Relaxed structures from a DFT study of these cases:
- Ge on Ga's site with added H near the interface of amorphous Al2O3 on amorphous InGa3Zn2O8
- Ge on Ga's site near the interface of amorphous Al2O3 on amorphous InGa3Zn2O8

They can include metastable forms and reference structures, such as a clean host or a free molecule. Learned potentials proposed many of the starting structures, and made any amorphous part.

A periodic cell (Al52Ga29GeIn10O158Zn20, charge +3), relaxed in r2SCAN:
270
Lattice="11 0 0 0 11 0 0 0 25.3497" pbc="T T T"
Ga 8.352 3.861 0.202
O 7.866 9.377 0.23
O 0.279 9.895 0.285
In 2.501 3.888 0.424
Zn 7.561 0.329 0.722
Zn 3.591 0.678 0.693
O 5.578 7.149 0.659
Ga 9.582 9.089 0.94
Ga 5.526 5.2 0.969
Ga 3.407 7.309 1.026
O 5.776 3.191 1.209
O 3.667 5.442 1.191
O 8.924 5.431 1.156
O 1.502 7.718 1.22
In 10.97 6.177 1.255
O 8.995 2.812 1.597
O 2.974 2.289 1.686
Zn 10.943 2.86 1.696
O 3.288 10.106 1.748
O 0.363 0.977 1.764
Zn 1.435 9.715 1.908
O 8.985 10.553 2.14
O 6.266 0.353 2.188
O 0.757 4.467 2.349
O 9.854 7.784 2.341
Ga 6.032 2.096 2.625
Zn 8.287 6.414 2.749
O 5.999 5.513 2.801
O 3.937 7.81 2.785
O 7.227 8.009 3.021
Ga 10.288 0.379 3.166
Zn 8.69 3.696 3.239
Ga 5.618 7.282 3.356
Ga 2.808 2.011 3.466
Ga 3.857 9.88 3.464
In 7.288 10.013 3.464
O 0.377 9.83 3.615
O 4.637 2.543 3.868
O 7.286 2.479 3.927
Zn 4.749 4.568 3.88
O 0.941 6.718 3.899
Ga 10.702 8.075 3.968
Ga 1.253 4.824 4.096
O 2.864 0.351 4.158
O 10.02 1.862 4.286
O 8.725 5.256 4.281
Zn 2.777 7.151 4.303
O 5.425 9.765 4.408
O 1.761 2.974 4.595
O 3.124 5.238 4.729
O 8.653 10.692 4.923
O 2.967 8.907 5.049
Zn 1.604 10.329 5.139
Ga 8.31 1.541 5.192
O 5.223 7.235 5.194
Ga 5.464 2.455 5.57
O 5.884 4.266 5.619
O 10.062 8.023 5.663
Zn 10.708 2.909 5.863
O 0.516 4.714 5.853
Ga 4.631 8.861 5.982
O 6.651 1.166 6.105
In 7.809 4.957 6.166
Zn 4.784 5.849 6.375
O 8.752 2.892 6.484
In 2.438 3.864 6.546
Zn 10.739 6.341 6.604
In 9.14 9.601 6.686
O 0.608 10.304 6.738
O 4.034 2.433 6.756
O 4.548 10.438 7.022
O 7.112 9.176 7.226
Ga 6.33 10.827 7.368
O 0.955 2.49 7.463
O 9.136 5.788 7.459
O 6.282 6.011 7.644
O 1.298 7.055 7.551
Zn 1.521 0.64 7.754
O 3.671 5.095 7.758
O 4.242 8.034 7.794
Ga 0.858 8.771 7.829
O 8.868 0.29 8.04
Ga 4.442 1.886 8.457
In 8.04 2.227 8.465
O 10.106 8.933 8.521
Zn 2.908 6.741 8.642
O 6.128 1.154 8.705
Ga 3.875 9.767 8.703
In 6.228 7.841 8.755
O 3.135 0.708 8.903
Ga 5.428 4.806 8.921
O 7.125 4.022 9.042
O 2.063 9.429 9.011
Ga 0.368 2.756 9.24
Zn 8.8 5.16 9.245
O 9.643 3.253 9.514
O 0.262 0.879 9.715
O 4.511 3.277 9.664
O 5.497 9.664 9.671
Ga 9.604 10.912 9.742
O 1.649 3.977 9.821
O 7.817 7.202 9.949
Ga 9.509 7.913 9.937
O 4.873 6.272 9.994
O 10.228 6.275 10.239
Zn 1.913 0.038 10.379
O 8.22 0.994 10.529
Zn 6.31 0.227 10.572
Ga 3.103 3.34 10.82
O 2.431 6.885 10.776
O 9.749 9.472 11.005
In 0.801 5.415 11.167
O 3.028 9.841 11.369
O 2.461 1.783 11.55
In 9.124 2.576 11.642
Zn 7.694 6.273 11.722
Ge 4.235 6.428 11.675
O 5.317 1.061 12.028
O 10.98 3.533 11.959
O 3.59 4.726 12.031
Ga 2.185 8.388 11.979
O 8.215 4.477 12.126
O 5.88 6.891 12.333
Zn 3.689 0.221 12.559
O 10.283 1.092 12.822
Ga 1.063 1.56 12.808
Ga 9.766 9.078 12.839
O 8.377 7.82 12.904
O 3.478 7.462 13.015
O 0.591 8.303 12.968
O 0.672 5.628 13.267
Ga 6.181 1.883 13.386
O 1.951 0.067 13.494
Ga 6.642 8.243 13.503
O 8.027 2.129 13.602
O 5.993 3.696 13.64
Al 0.059 4.047 13.679
O 6.517 10.039 13.737
Al 7.829 4.093 13.818
Zn 4.136 4.158 13.788
O 1.291 2.854 14.067
Al 0.707 7.042 14.267
O 9.694 10.006 14.412
Ga 9.442 0.942 14.571
O 9.551 4.047 14.586
O 7.494 5.611 14.769
Al 3.747 7.493 14.898
O 4.207 5.702 15.04
O 5.512 1.366 15.089
O 5.767 7.608 15.07
O 3.365 9.309 15.072
Al 2 10.478 15.13
O 2.084 6.785 15.277
O 10.326 7.276 15.29
Al 6.476 10.848 15.28
O 3.303 3.424 15.491
Al 5.888 5.777 15.624
Al 8.775 6.485 15.715
Al 1.461 2.498 15.84
O 8.072 0.367 15.884
O 10.553 1.898 15.878
Al 2.555 5.114 15.884
Al 9.958 8.992 15.922
O 2.314 0.947 16.038
O 0.684 9.653 16.034
O 0.863 4.273 16.124
O 8.288 8.211 16.082
Al 4.809 2.69 16.156
Al 9.874 3.572 16.385
O 5.856 4.113 16.466
O 5.764 9.811 16.494
Al 6.62 8.223 16.719
Al 4.093 9.396 16.705
O 8.163 2.864 16.936
O 9.035 5.186 16.929
O 4.077 7.671 16.965
O 6.719 6.381 17.167
Al 7.372 4.398 17.356
Al 8.05 1.202 17.457
O 2.697 5.313 17.625
O 4.381 1.94 17.651
O 2.952 10.196 17.663
O 1.613 2.518 17.803
Al 1.188 9.623 17.769
Al 2.755 1.026 17.923
Al 2.943 6.99 18.134
O 10.257 9.102 18.113
O 10.377 3.46 18.223
Al 1.25 4.327 18.225
O 1.474 7.957 18.24
O 6.617 0.622 18.32
O 6.92 8.548 18.449
O 9.433 0.801 18.491
O 0.965 0.19 18.609
Al 10.997 1.796 18.568
O 0.197 5.731 18.609
Al 7.32 6.839 18.913
Al 10.819 7.442 18.93
Al 9.534 5.038 18.964
O 7.582 4.779 19.077
O 9.072 6.862 19.097
Al 5.215 1.571 19.2
Al 6.468 10.083 19.355
Al 9.534 10.234 19.353
O 3.483 0.947 19.67
O 4.835 9.345 19.701
O 3.563 6.814 19.762
O 1.947 4.239 20.021
O 6.033 2.917 20.133
O 6.053 6.452 20.1
O 8.03 10.045 20.242
O 0.534 1.878 20.284
Al 1.067 0.132 20.491
Al 6.229 4.701 20.517
O 5.791 0.463 20.616
Al 4.969 7.804 20.65
O 2.217 9.737 20.614
O 9.84 4.689 20.693
Al 3.017 5.472 20.745
O 0.255 7.48 20.676
Al 3.89 10.509 20.688
O 10.526 10.28 20.785
Al 1.398 3.034 21.224
O 4.436 4.616 21.389
Al 6.635 1.816 21.483
Al 0.104 5.778 21.555
Al 1.821 8.174 21.554
O 6.324 8.559 21.664
O 1.87 6.274 21.839
O 3.675 8.155 21.919
Al 7.695 9.574 21.921
O 8.318 2.33 21.967
O 7.254 4.872 22.031
Al 8.912 4.159 22.138
O 2.764 2.436 22.244
O 1.094 0.37 22.289
O 0.54 4.016 22.388
O 4.003 10.92 22.5
Al 10.706 10.17 22.615
Al 4.197 3.392 22.662
O 9.179 9.053 22.741
O 5.688 2.453 22.846
O 9.871 6.038 22.79
O 7.181 0.098 22.861
O 0.893 8.803 23.049
Al 2.563 0.818 23.054
O 5.083 6.393 23.425
Al 8.522 1.355 23.468
Al 6.669 5.758 23.455
Al 4.284 7.923 23.528
Al 5.458 10.819 23.55
Al 9.328 7.472 23.571
O 10.023 0.476 23.885
O 9.324 3.746 23.919
Al 0.089 3.977 24.063
O 7.654 7.108 24.055
O 5.47 9.144 24.15
O 4.093 3.506 24.423
O 2.155 0.556 24.712
O 2.949 8.004 24.663
Al 5.745 2.607 24.769
O 6.684 4.565 24.82
Al 1.121 8.384 24.805
O 5.166 0.876 24.922
O 7.579 1.927 24.872
O 0.963 5.176 25.003
O 10.333 7.697 25.018
O 0.561 2.605 25.082
Al 6.664 8.199 25.083
Al 0.444 0.755 25.238

A periodic cell (Al52Ga29GeIn10O158Zn20, charge +4, net moment 1 μB), relaxed in r2SCAN:
270
Lattice="11 0 0 0 11 0 0 0 25.3497" pbc="T T T"
Ga 8.374 3.858 0.2
O 7.885 9.381 0.24
O 0.3 9.902 0.3
In 2.519 3.902 0.439
Zn 7.617 0.358 0.74
Zn 3.598 0.671 0.715
O 5.574 7.162 0.653
Ga 9.603 9.09 0.948
Ga 5.548 5.218 0.982
O 8.961 5.429 1.102
Ga 3.446 7.321 1.054
O 5.787 3.206 1.216
O 3.687 5.445 1.221
In 10.991 6.174 1.246
O 1.531 7.719 1.236
O 9.016 2.773 1.569
O 2.995 2.293 1.688
Zn 10.962 2.87 1.691
O 0.402 0.988 1.779
O 3.321 10.079 1.75
Zn 1.463 9.708 1.925
O 9.014 10.557 2.143
O 6.293 0.359 2.18
O 0.796 4.473 2.341
O 9.875 7.777 2.334
Ga 6.042 2.097 2.624
Zn 8.304 6.391 2.701
O 6.025 5.517 2.814
O 3.97 7.799 2.829
O 7.263 7.995 3.036
Ga 10.322 0.378 3.165
Zn 8.731 3.64 3.219
Ga 5.656 7.28 3.399
In 7.307 10.004 3.445
Ga 2.817 2.005 3.464
Ga 3.883 9.87 3.474
O 0.396 9.824 3.622
Zn 4.746 4.558 3.844
O 4.647 2.543 3.872
O 7.29 2.474 3.939
O 0.961 6.72 3.911
Ga 10.709 8.069 3.964
Ga 1.262 4.832 4.097
O 2.878 0.343 4.154
O 8.791 5.224 4.219
O 10.023 1.854 4.282
Zn 2.781 7.166 4.328
O 5.455 9.768 4.414
O 1.779 2.987 4.587
O 3.167 5.256 4.773
O 8.643 10.682 4.93
O 3.011 8.908 5.086
Zn 1.629 10.316 5.147
Ga 8.313 1.524 5.195
O 5.312 7.243 5.253
Ga 5.479 2.464 5.57
O 5.904 4.279 5.612
O 10.066 8.021 5.658
Zn 10.725 2.908 5.836
O 0.524 4.717 5.851
Ga 4.691 8.878 6.003
O 6.666 1.193 6.149
In 7.857 4.926 6.068
Zn 4.757 5.822 6.33
O 8.771 2.89 6.472
In 2.428 3.864 6.549
Zn 10.724 6.338 6.6
In 9.105 9.569 6.674
O 0.598 10.314 6.727
O 4.044 2.465 6.76
O 4.58 10.454 7.047
O 7.083 9.154 7.239
O 9.083 5.812 7.412
Ga 6.369 10.841 7.416
O 0.94 2.501 7.46
O 1.276 7.065 7.551
Zn 1.498 0.651 7.743
O 6.245 5.993 7.67
O 3.662 5.121 7.763
O 4.262 8.034 7.817
Ga 0.839 8.784 7.813
O 8.775 0.275 8.028
In 8.015 2.256 8.429
Ga 4.423 1.879 8.451
O 10.088 8.963 8.52
Zn 2.877 6.787 8.642
O 6.12 1.193 8.732
Ga 3.87 9.784 8.706
In 6.211 7.861 8.807
O 3.111 0.71 8.894
O 7.057 4.114 8.934
Ga 5.294 4.808 8.929
O 2.059 9.419 8.998
Ga 0.324 2.77 9.227
Zn 8.796 5.207 9.204
O 9.591 3.283 9.491
O 0.22 0.888 9.687
O 4.471 3.265 9.677
O 5.491 9.694 9.69
Ga 9.566 10.915 9.717
O 1.619 3.978 9.813
O 7.815 7.184 9.943
Ga 9.501 7.927 9.934
O 4.859 6.286 10.011
O 10.232 6.291 10.206
Zn 1.875 0.036 10.36
O 8.203 1.017 10.517
Zn 6.299 0.256 10.591
Ga 3.057 3.332 10.829
O 2.416 6.889 10.775
O 9.717 9.484 10.999
In 0.784 5.425 11.158
O 3.001 9.848 11.355
O 2.423 1.77 11.542
In 9.104 2.577 11.643
Zn 7.672 6.271 11.728
Ge 4.21 6.429 11.686
O 10.955 3.538 11.942
O 5.29 1.074 12.039
O 3.565 4.724 12.029
Ga 2.166 8.395 11.972
O 8.184 4.472 12.121
O 5.859 6.896 12.336
Zn 3.664 0.22 12.549
O 10.261 1.096 12.819
Ga 1.041 1.549 12.811
Ga 9.747 9.077 12.828
O 8.361 7.818 12.898
O 3.452 7.465 13.017
O 0.571 8.298 12.957
O 0.667 5.62 13.259
Ga 6.164 1.885 13.397
O 1.926 0.056 13.489
Ga 6.628 8.246 13.503
O 8.011 2.131 13.606
O 5.976 3.697 13.652
Al 0.041 4.043 13.663
O 6.51 10.042 13.74
Al 7.813 4.092 13.819
Zn 4.12 4.155 13.784
O 1.27 2.85 14.064
Al 0.7 7.036 14.255
O 9.688 10.007 14.399
Ga 9.427 0.945 14.568
O 9.541 4.052 14.584
O 7.483 5.607 14.774
Al 3.731 7.487 14.895
O 4.196 5.699 15.039
O 5.506 1.365 15.098
O 5.758 7.608 15.071
O 3.346 9.305 15.062
Al 1.978 10.47 15.123
O 2.069 6.777 15.28
O 10.319 7.27 15.279
Al 6.471 10.85 15.283
O 3.289 3.416 15.488
Al 5.877 5.777 15.628
Al 8.772 6.477 15.708
Al 1.448 2.484 15.838
O 8.069 0.362 15.886
O 10.539 1.893 15.877
Al 2.542 5.103 15.879
Al 9.949 8.987 15.893
O 2.303 0.929 16.039
O 0.671 9.644 16.041
O 0.851 4.262 16.14
O 8.286 8.206 16.077
Al 4.802 2.694 16.155
Al 9.869 3.573 16.385
O 5.845 4.117 16.475
O 5.757 9.811 16.497
Al 6.619 8.222 16.714
Al 4.083 9.398 16.681
O 8.159 2.867 16.94
O 9.032 5.191 16.936
O 4.066 7.673 16.953
O 6.709 6.386 17.176
Al 7.367 4.402 17.358
Al 8.059 1.204 17.454
O 4.375 1.938 17.648
O 2.684 5.304 17.622
O 2.962 10.179 17.681
O 1.601 2.499 17.8
Al 1.185 9.615 17.773
Al 2.755 1.016 17.919
Al 2.933 6.982 18.106
O 10.26 9.088 18.138
O 10.37 3.452 18.228
Al 1.229 4.312 18.211
O 1.468 7.945 18.249
O 6.622 0.626 18.318
O 6.935 8.558 18.441
O 9.429 0.786 18.504
O 0.965 0.177 18.617
Al 10.994 1.787 18.572
O 0.196 5.717 18.651
Al 7.325 6.844 18.917
Al 10.809 7.424 18.889
Al 9.53 5.025 18.981
O 7.575 4.787 19.081
O 9.076 6.858 19.137
Al 5.215 1.58 19.192
Al 6.493 10.094 19.329
Al 9.54 10.222 19.367
O 3.497 0.938 19.667
O 3.571 6.796 19.729
O 4.905 9.312 19.801
O 1.945 4.191 19.994
O 6.034 2.917 20.129
O 6.075 6.469 20.133
O 0.523 1.862 20.293
O 8.026 10.023 20.265
Al 1.075 0.126 20.495
Al 6.221 4.702 20.518
O 5.792 0.46 20.612
O 2.247 9.75 20.616
O 9.825 4.637 20.714
Al 3.002 5.434 20.666
O 0.255 7.494 20.703
Al 4.902 7.728 20.663
Al 3.926 10.533 20.714
O 10.543 10.245 20.799
Al 1.418 3.007 21.218
O 4.407 4.608 21.355
Al 6.622 1.814 21.483
Al 0.064 5.693 21.581
Al 1.859 8.247 21.598
O 1.797 6.319 21.695
O 6.302 8.606 21.698
O 8.312 2.299 21.941
O 3.663 8.142 21.939
O 7.247 4.849 22.031
Al 7.742 9.63 21.962
Al 8.866 4.09 22.12
O 2.781 2.423 22.242
O 1.108 0.374 22.293
O 0.612 4.038 22.39
O 4.02 10.922 22.516
Al 10.724 10.188 22.644
Al 4.2 3.403 22.656
O 5.688 2.46 22.845
O 9.886 6.033 22.82
O 9.201 9.051 22.756
O 7.187 0.11 22.878
Al 2.576 0.819 23.068
O 0.917 8.82 23.068
O 5.137 6.426 23.299
Al 8.548 1.398 23.485
Al 6.688 5.757 23.455
Al 4.299 7.905 23.544
Al 9.347 7.467 23.597
Al 5.465 10.836 23.578
O 10.032 0.482 23.892
O 9.34 3.675 23.879
O 7.66 7.129 24.039
Al 0.105 3.969 24.058
O 5.504 9.14 24.121
O 4.103 3.538 24.416
O 2.171 0.546 24.721
O 2.967 7.986 24.672
Al 5.744 2.624 24.776
O 6.7 4.575 24.82
Al 1.146 8.391 24.831
O 5.159 0.896 24.932
O 7.573 1.941 24.87
O 0.98 5.175 24.99
O 10.364 7.708 25.024
O 0.58 2.603 25.079
Al 6.679 8.203 25.101
Al 0.469 0.758 25.26

A periodic cell (Al52Ga29GeIn10O158Zn20, net moment 1 μB), relaxed in r2SCAN:
270
Lattice="11 0 0 0 11 0 0 0 25.3497" pbc="T T T"
Ga 8.359 3.908 0.223
O 7.856 9.381 0.211
O 0.274 9.901 0.27
In 2.506 3.902 0.437
Zn 7.556 0.338 0.726
Zn 3.593 0.677 0.686
O 5.596 7.188 0.713
Ga 9.574 9.094 0.916
Ga 5.533 5.232 0.969
Ga 3.432 7.342 1.003
O 8.938 5.466 1.149
O 5.773 3.198 1.206
O 3.674 5.468 1.158
O 1.508 7.727 1.192
In 10.976 6.19 1.253
O 8.977 2.821 1.596
O 2.978 2.287 1.678
Zn 10.923 2.861 1.691
O 3.281 10.091 1.717
O 0.347 0.977 1.756
Zn 1.424 9.711 1.898
O 8.967 10.558 2.124
O 6.259 0.371 2.192
O 0.782 4.458 2.318
O 9.848 7.803 2.312
Ga 6.022 2.116 2.631
O 5.99 5.515 2.809
Zn 8.284 6.413 2.753
O 3.917 7.811 2.786
O 7.238 8.006 3.092
Ga 10.265 0.383 3.159
Zn 8.711 3.685 3.262
Ga 5.607 7.292 3.354
Ga 3.834 9.861 3.442
Ga 2.806 2.02 3.463
In 7.269 10.02 3.473
O 0.36 9.836 3.596
O 7.268 2.503 3.937
O 4.627 2.565 3.874
Zn 4.744 4.601 3.919
O 0.914 6.715 3.853
Ga 10.681 8.079 3.951
O 2.853 0.345 4.123
Ga 1.238 4.81 4.079
O 9.992 1.888 4.257
O 8.728 5.258 4.289
Zn 2.754 7.14 4.312
O 5.398 9.757 4.394
O 1.735 2.954 4.587
O 3.077 5.227 4.699
O 8.655 10.713 4.908
O 2.927 8.91 5.034
Zn 1.584 10.351 5.122
Ga 8.291 1.555 5.194
O 5.161 7.221 5.187
Ga 5.455 2.482 5.579
O 5.877 4.293 5.646
O 10.008 8.021 5.628
O 0.489 4.709 5.826
Zn 10.705 2.898 5.856
Ga 4.589 8.849 5.971
O 6.623 1.16 6.079
In 7.812 4.986 6.183
O 8.739 2.885 6.498
In 2.422 3.897 6.547
Zn 4.79 5.876 6.451
Zn 10.706 6.345 6.566
In 9.123 9.615 6.684
O 0.55 10.311 6.699
O 4.021 2.456 6.759
O 4.503 10.438 6.993
O 7.08 9.2 7.189
Ga 6.279 10.839 7.349
O 0.948 2.473 7.447
O 1.303 7.062 7.444
O 9.142 5.79 7.491
Zn 1.523 0.611 7.733
O 6.282 6.027 7.725
O 3.632 5.111 7.804
O 4.197 8.033 7.809
Ga 0.835 8.756 7.769
O 8.872 0.278 8.081
Ga 4.423 1.926 8.469
In 8.03 2.222 8.487
O 10.095 8.856 8.477
O 6.109 1.17 8.689
Zn 2.808 6.72 8.692
In 6.203 7.884 8.739
Ga 3.842 9.776 8.682
O 3.129 0.73 8.901
O 2.013 9.499 8.926
Ga 5.431 4.833 8.966
O 7.107 3.993 9.13
Ga 0.369 2.73 9.217
Zn 8.763 5.094 9.223
O 9.654 3.237 9.546
O 5.46 9.705 9.644
O 4.497 3.3 9.693
O 0.25 0.884 9.75
Ga 9.592 10.936 9.791
O 1.601 3.968 9.856
Ga 9.462 7.932 9.918
O 4.828 6.305 10.088
O 7.717 7.437 10.061
Zn 1.897 0.021 10.363
O 9.944 6.232 10.432
Zn 6.302 0.231 10.555
O 8.201 0.999 10.569
O 2.03 6.895 10.605
Ga 3.074 3.364 10.833
O 9.821 9.475 11.006
In 0.649 5.379 11.185
O 2.995 9.785 11.326
O 2.478 1.765 11.532
In 9.152 2.57 11.679
Zn 7.958 6.279 11.706
Ge 4.518 6.329 11.822
Ga 2.171 8.27 11.838
O 5.329 1.002 12.065
O 10.991 3.505 12.085
O 3.665 4.713 12.069
O 8.207 4.43 12.159
Zn 3.672 0.169 12.511
O 6.098 6.765 12.472
O 10.291 1.023 12.824
Ga 1.061 1.536 12.767
Ga 9.871 9.11 12.847
O 3.563 7.427 12.9
O 8.524 7.8 12.976
O 0.656 8.32 12.999
O 0.656 5.635 13.292
Ga 6.206 1.832 13.407
O 1.965 0.044 13.483
O 8.046 2.085 13.645
Ga 6.803 8.204 13.582
O 6.007 3.643 13.693
Zn 4.134 4.065 13.812
Al 7.843 4.065 13.844
O 6.604 9.996 13.782
Al 0.167 4.047 13.857
O 1.396 2.773 14.036
Al 0.722 7.054 14.273
O 9.723 9.991 14.453
Ga 9.465 0.916 14.585
O 9.549 4.013 14.61
O 7.518 5.588 14.802
Al 3.793 7.486 14.853
O 4.235 5.684 15.008
O 5.544 1.33 15.125
O 5.793 7.59 15.088
O 3.419 9.289 15.065
Al 2.042 10.46 15.115
O 2.138 6.801 15.231
Al 6.513 10.817 15.315
O 10.374 7.262 15.352
O 3.337 3.41 15.525
Al 5.905 5.762 15.636
Al 8.814 6.465 15.728
Al 1.519 2.49 15.812
Al 2.56 5.12 15.848
O 8.101 0.345 15.923
O 10.584 1.893 15.883
O 0.866 4.29 15.853
O 2.346 0.932 16.037
Al 9.992 8.979 15.967
O 0.731 9.639 16.027
O 8.301 8.187 16.081
Al 4.845 2.668 16.175
Al 9.858 3.547 16.386
O 5.867 4.104 16.492
O 5.789 9.778 16.515
Al 4.118 9.356 16.722
Al 6.644 8.196 16.752
O 9.047 5.168 16.943
O 8.165 2.854 16.963
O 4.093 7.634 16.978
O 6.729 6.361 17.19
Al 7.383 4.401 17.381
Al 8.051 1.191 17.484
O 2.66 5.298 17.593
O 2.974 10.185 17.646
O 4.401 1.928 17.669
O 1.645 2.566 17.757
Al 1.222 9.621 17.759
Al 2.776 1.016 17.913
Al 2.944 6.968 18.142
O 10.273 9.118 18.083
O 10.424 3.468 18.19
O 1.487 7.954 18.222
O 6.625 0.601 18.335
Al 1.29 4.332 18.342
O 9.463 0.815 18.481
Al 0.024 1.8 18.525
O 6.946 8.53 18.474
O 1 0.213 18.567
O 0.22 5.729 18.579
Al 7.343 6.824 18.946
Al 9.564 5.057 18.953
Al 10.847 7.433 18.951
O 7.607 4.774 19.095
O 9.091 6.864 19.079
Al 5.227 1.545 19.221
Al 9.554 10.246 19.341
Al 6.471 10.05 19.401
O 4.81 9.344 19.639
O 3.482 0.93 19.673
O 3.553 6.791 19.767
O 6.057 2.899 20.133
O 1.978 4.242 20.065
O 6.049 6.431 20.095
O 0.573 1.9 20.237
O 8.063 10.09 20.228
Al 1.092 0.152 20.47
Al 6.23 4.689 20.535
O 5.798 0.45 20.627
Al 4.998 7.827 20.636
O 2.197 9.736 20.582
O 9.882 4.698 20.675
O 0.279 7.496 20.671
Al 3.876 10.463 20.68
Al 3.032 5.492 20.82
O 10.546 10.32 20.762
Al 1.396 3.031 21.248
O 4.457 4.593 21.384
Al 6.659 1.803 21.494
Al 0.133 5.828 21.542
Al 1.818 8.152 21.534
O 6.351 8.594 21.584
O 1.893 6.25 21.926
O 3.684 8.201 21.879
Al 7.704 9.579 21.894
O 8.339 2.345 21.969
O 7.273 4.878 22.033
Al 8.956 4.21 22.143
O 1.104 0.407 22.266
O 2.774 2.447 22.252
O 0.506 3.984 22.398
O 4.003 10.927 22.486
Al 10.72 10.182 22.588
Al 4.212 3.394 22.67
O 9.191 9.061 22.717
O 7.189 0.111 22.845
O 5.703 2.459 22.846
O 9.861 6.037 22.764
Al 2.572 0.823 23.049
O 0.908 8.832 23.033
Al 6.651 5.768 23.447
O 5.077 6.387 23.407
Al 8.532 1.372 23.469
Al 4.285 7.906 23.485
Al 5.46 10.807 23.534
Al 9.322 7.476 23.551
O 10.033 0.483 23.869
O 9.321 3.761 23.936
O 7.65 7.117 24.041
Al 0.088 3.971 24.076
O 5.458 9.141 24.135
O 4.096 3.493 24.428
O 2.956 8.014 24.635
O 2.153 0.555 24.701
Al 5.753 2.604 24.774
O 6.689 4.582 24.827
Al 1.127 8.391 24.783
O 5.166 0.87 24.906
O 7.577 1.921 24.867
O 0.962 5.175 25
O 10.339 7.705 24.986
O 0.56 2.599 25.084
Al 6.647 8.2 25.07
Al 0.444 0.755 25.234
